Relaxed crystal structures

CuGa2AsS2 (I-4m2), relaxed in HSE06:
{"group": "I-4m2", "cell": {"a": 3.854, "c": 16.374}, "sites": [["Cu", "2a", 0, 0, 0], ["Ga", "4e", 0, 0, 0.3388], ["As", "2c", 0, 0.5, 0.25], ["S", "4f", 0, 0.5, 0.5802]]}

Cu2Ga2TeS3 (C2), relaxed in HSE06:
{"group": "C2", "cell": {"a": 12.148, "b": 5.52, "c": 5.571, "beta": 116.36}, "sites": [["Cu", "4c", 0.1376, 0, 0.8623], ["Ga", "4c", 0.13, 0.5398, 0.395], ["Te", "2a", 0, 0.2619, 0], ["S", "2b", 0, 0.7737, 0.5], ["S", "4c", 0.2501, 0.2774, 0.7398]]}

AgCu2AsTe4 (I-42m), relaxed in HSE06:
{"group": "I-42m", "cell": {"a": 6.213, "c": 11.689}, "sites": [["Ag", "2a", 0, 0, 0], ["Cu", "4d", 0, 0.5, 0.25], ["As", "2b", 0, 0, 0.5], ["Te", "8i", 0.237, 0.237, 0.3643]]}

CuZn2InS4 (I-4), relaxed in HSE06:
{"group": "I-4", "cell": {"a": 5.497, "c": 10.973}, "sites": [["Zn", "2a", 0, 0, 0], ["Zn", "2c", 0, 0.5, 0.25], ["Cu", "2d", 0, 0.5, 0.75], ["In", "2b", 0, 0, 0.5], ["S", "8g", 0.2416, 0.2398, 0.1302]]}
